Relaxed surfaces of Ga2S3 (I-42d)

Miller indices refer to the conventional cell with roughly a = 5.2 Å, c = 31.5 Å. A slab's termination, or an adsorbate's site, needn't be the most stable one. Unless it was free, the lattice is the bulk crystal's, which may come from another functional.

A (112) slab (24 Ga and 36 S atoms), relaxed in r2SCAN with the first 20 atoms held:
60
Lattice="7.4511 0 0 0 15.9177 0 0 0 23.9915" pbc="T T F"
Ga 3.726 3.08 10.592
Ga 1.863 11.039 10.592
S 1.831 4.467 10.932
S 5.62 4.469 10.921
S 3.758 12.426 10.932
S 7.419 12.428 10.921
Ga 5.588 0.519 11.891
Ga 0 8.477 11.891
S 0.063 1.596 12.086
S 5.526 9.555 12.086
S 3.663 1.567 12.208
S 1.925 9.526 12.208
Ga 1.863 5.343 13.053
Ga 5.588 5.343 13.053
Ga 0 13.302 13.053
Ga 3.726 13.302 13.053
S 3.72 6.661 13.337
S 1.868 14.62 13.337
S 0.006 6.646 13.399
S 5.583 14.605 13.399
S 5.614 5.254 7.33
S 1.941 5.395 7.336
S 7.426 13.213 7.33
S 3.647 13.354 7.336
Ga 0.098 4.221 7.481
Ga 5.49 12.18 7.481
S 7.395 2.01 7.619
S 5.645 9.969 7.619
Ga 1.838 1.431 8.514
S 3.749 2.437 8.455
Ga 3.751 9.39 8.514
S 1.839 10.395 8.455
Ga 5.643 6.165 9.345
Ga 7.396 14.124 9.345
Ga 1.874 6.218 9.386
Ga 3.714 14.177 9.386
S 0.005 7.538 9.734
S 5.583 15.497 9.734
S 3.788 7.487 9.771
S 1.801 15.446 9.771
Ga 0.147 2.232 14.226
Ga 5.442 10.191 14.226
S 5.639 3.559 14.547
S 7.4 11.518 14.547
S 1.933 3.746 14.638
S 3.655 11.705 14.638
Ga 3.751 7.385 15.645
Ga 1.838 15.344 15.645
S 0.142 0.806 15.942
S 5.447 8.765 15.942
S 1.607 7.494 16.176
S 3.981 15.452 16.176
Ga 1.703 5.266 16.448
Ga 3.885 13.225 16.448
Ga 5.86 4.513 16.568
Ga 7.18 12.472 16.568
S 4.004 5.55 17.206
S 1.584 13.508 17.206
S 0.14 4.494 17.868
S 5.449 12.453 17.868

A (110) slab (48 Ga and 72 S atoms), relaxed in r2SCAN:
120
Lattice="14.9023 0 0 3.7256 15.4756 0 0 0 23.3792" pbc="T T F"
S 12.999 14.753 6.079
S 5.347 15.368 6.124
S 13.556 2.788 6.397
S 5.407 3.904 6.562
S 16.701 9.035 6.908
S 5.564 9.115 6.912
S 8.993 14.324 6.904
S 16.778 14.566 6.853
S 9.345 3.598 6.98
S 9.295 9.312 7.01
S 13.089 9.324 6.998
Ga 14.675 0.887 7.08
S 2.145 3.725 7.227
Ga 7.303 4.426 7.153
Ga 3.405 0.144 7.331
Ga 14.936 4.237 7.308
Ga 14.71 15.284 7.324
Ga 3.658 10.089 7.442
Ga 11.188 10.297 7.442
Ga 11.284 14.728 7.509
S 3.93 12.055 8.373
S 11.247 12.406 8.424
S 14.792 6.276 8.47
Ga 1.855 7.612 8.596
Ga 5.627 7.729 8.622
Ga 12.991 7.754 8.587
S 7.476 6.387 8.664
S 11.144 6.391 8.66
Ga 9.269 7.791 8.654
S 14.884 11.892 8.674
Ga 16.837 12.937 8.692
S 3.772 6.337 8.759
S 7.283 11.71 8.795
Ga 9.063 12.939 8.842
S 7.44 1.046 8.961
S 11.185 1.239 9.031
Ga 9.281 2.612 8.955
S 3.857 1.344 9.159
Ga 2.003 2.753 9.236
S 14.986 1.447 9.276
S 13.041 9.111 10.499
S 16.719 9.054 10.488
Ga 14.906 10.619 10.546
S 13.058 3.84 10.617
Ga 11.151 4.971 10.572
S 5.554 9.106 10.57
S 9.309 9.148 10.591
S 5.688 3.801 10.683
Ga 3.837 5.031 10.695
Ga 7.386 10.557 10.702
S 9.238 3.855 10.797
S 16.824 14.092 10.782
S 5.59 14.078 10.897
S 9.292 14.059 10.901
S 13.037 14.079 10.914
Ga 14.925 15.392 10.936
S 1.904 3.999 11.036
Ga 3.761 15.438 10.983
Ga 7.443 15.421 11.005
Ga 11.166 15.421 10.956
S 14.894 6.438 12.431
S 11.186 6.465 12.414
Ga 5.623 7.847 12.435
Ga 9.31 7.788 12.386
Ga 13.051 7.815 12.369
Ga 16.768 7.805 12.368
S 7.441 6.43 12.457
S 3.773 6.511 12.525
Ga 5.551 2.756 12.64
Ga 12.994 2.761 12.578
S 14.995 11.494 12.599
S 3.686 11.564 12.646
S 11.154 11.561 12.635
S 7.449 1.345 12.724
S 11.162 1.291 12.736
S 7.519 11.518 12.708
S 3.698 1.309 12.811
S 14.897 1.365 12.759
Ga 5.613 12.677 12.844
Ga 13.093 12.654 12.823
S 13.157 9.06 14.337
S 12.925 4.008 14.447
Ga 7.323 5.144 14.426
Ga 14.777 5.136 14.397
S 9.372 8.782 14.431
S 16.818 8.796 14.419
S 5.739 9.096 14.402
S 5.483 3.998 14.509
Ga 3.752 10.382 14.516
Ga 11.196 10.376 14.504
Ga 7.47 0.02 14.683
Ga 14.905 0.051 14.716
S 9.511 4.599 14.745
S 5.597 14.147 14.693
S 13.069 14.125 14.673
Ga 14.961 15.462 14.719
S 2.058 4.592 14.75
S 9.354 14.138 14.772
S 16.806 14.142 14.751
Ga 7.508 15.461 14.775
Ga 2.141 6.897 15.718
Ga 9.59 6.895 15.741
Ga 9.412 2.531 15.83
Ga 1.953 2.536 15.864
Ga 5.514 7.59 16.015
Ga 12.965 7.584 15.985
Ga 9.087 12.114 16.229
Ga 16.529 12.105 16.178
S 7.501 1.599 16.279
S 11.295 1.564 16.307
S 14.937 1.62 16.322
S 3.828 1.561 16.366
S 14.83 6.41 16.435
S 7.382 6.412 16.466
S 3.661 11.338 16.498
S 11.121 11.321 16.49
S 14.57 11.618 16.555
S 7.132 11.7 16.689
S 3.809 6.921 17.196
S 11.276 6.924 17.195

A (105) slab (24 Ga and 36 S atoms), relaxed in r2SCAN with the first 24 atoms held:
60
Lattice="5.2687 0 0 -2.6344 20.3222 0 0 0 25.8616" pbc="T T F"
S 1.299 3.438 10.718
Ga 0 1.54 10.867
S -1.291 19.994 10.982
Ga 2.634 18.041 11.074
S -1.229 16.355 11.369
Ga 2.634 14.668 11.663
S -1.291 12.716 11.755
Ga 2.634 10.847 11.87
S 3.933 8.95 12.02
S 3.952 5.397 12.304
Ga 2.634 3.654 12.666
S 3.97 1.696 12.764
Ga 0 20.155 12.873
S 1.291 18.262 13.017
S 1.229 14.647 13.375
S 1.291 11.032 13.733
Ga 0 9.14 13.876
S 1.336 7.277 13.985
Ga 0 5.319 14.083
S 1.317 3.575 14.445
S 1.299 0.023 14.73
Ga 2.634 18.447 14.879
S -1.291 16.579 14.994
Ga 2.634 14.626 15.086
S -1.969 19.535 6.446
S 1.458 2.819 6.886
S -1.848 16.014 6.884
Ga 0.274 1.104 7.466
Ga 2.583 17.877 7.706
S -1.17 12.516 7.916
Ga 2.96 14.359 8.229
S 3.906 8.78 8.339
S 3.884 5.082 8.354
Ga 2.563 3.36 8.764
S 3.923 1.329 9.045
Ga 2.915 6.922 9.03
S 1.201 18.109 9.373
S 1.28 14.488 9.745
Ga -0.018 12.542 9.823
S 1.372 10.717 9.946
Ga 0.05 8.791 10.045
S 1.226 6.946 10.423
S -1.148 12.993 15.545
S 4.009 9.284 15.802
Ga 2.699 11.229 15.831
Ga 2.627 7.412 15.922
S 3.946 5.474 16.017
S 3.805 1.917 16.36
Ga 2.665 0.03 16.739
S 1.264 14.622 16.816
S 1.272 18.397 16.835
Ga -0.101 16.425 17
Ga 0.383 5.572 17.516
Ga 0.203 1.945 17.769
S 1.48 7.454 17.832
Ga 3.216 13.641 17.772
S 2.255 11.585 18.012
S 1.234 0.111 18.443
S 0.972 3.825 18.668
S -1.186 15.475 18.77

A (103) slab (24 Ga and 36 S atoms), relaxed in r2SCAN with the first 20 atoms held:
60
Lattice="5.2687 0 0 -2.6344 17.3768 0 0 0 27.5092" pbc="T T F"
S 1.317 2.887 11.662
S 1.344 14.387 11.698
S 3.925 8.699 11.751
Ga 0 12.509 12.238
Ga 2.634 6.891 12.328
Ga 0 1.274 12.417
S 3.97 5.103 12.864
S 1.406 10.936 12.914
S -1.299 16.768 12.965
Ga 2.634 3.221 13.411
Ga 2.634 14.98 13.501
Ga 0 9.363 13.59
S 1.344 7.484 14.131
S -1.344 13.172 14.077
S 3.952 1.608 14.166
Ga 0 5.693 14.674
S 1.299 3.881 15.257
S -1.406 9.738 15.26
S 1.299 15.594 15.263
Ga 0 13.782 15.847
S 1.256 5.349 7.021
S -1.397 10.966 6.959
S 1.44 16.776 6.95
S 1.24 13.194 7.79
S 1.339 1.764 7.936
Ga 0.41 15.175 7.981
Ga 0.292 3.661 8.105
Ga 2.862 9.492 8.138
S 4.009 7.534 8.176
Ga 0.011 0.154 8.675
Ga 2.694 5.67 8.67
Ga -0.238 11.813 8.72
S -1.305 15.631 9.404
S 3.873 3.977 9.463
S 1.189 9.915 9.502
Ga 0.03 8.026 10.039
S 3.974 0.612 10.565
S 1.335 6.245 10.568
S -1.425 12.183 10.555
Ga 0.024 16.222 11.182
S 1.447 12.076 16.337
S 1.323 0.374 16.49
S 4.033 6.37 16.548
Ga 0.077 10.294 16.733
Ga 2.724 4.546 16.983
Ga 2.599 16.135 17.209
S 3.898 2.646 17.494
S 1.514 8.742 17.652
S -1.35 14.241 17.74
Ga 2.534 0.65 18.345
Ga 0.184 7.07 18.435
Ga 2.62 12.375 18.379
S -1.273 10.58 18.483
Ga 0.357 3.008 18.826
S 1.415 5.069 18.815
S 1.325 16.464 19.001
Ga 0.644 9.872 19.662
S 1.448 1.642 20.083
S 1.522 11.853 20.284
S -0.215 7.914 20.465
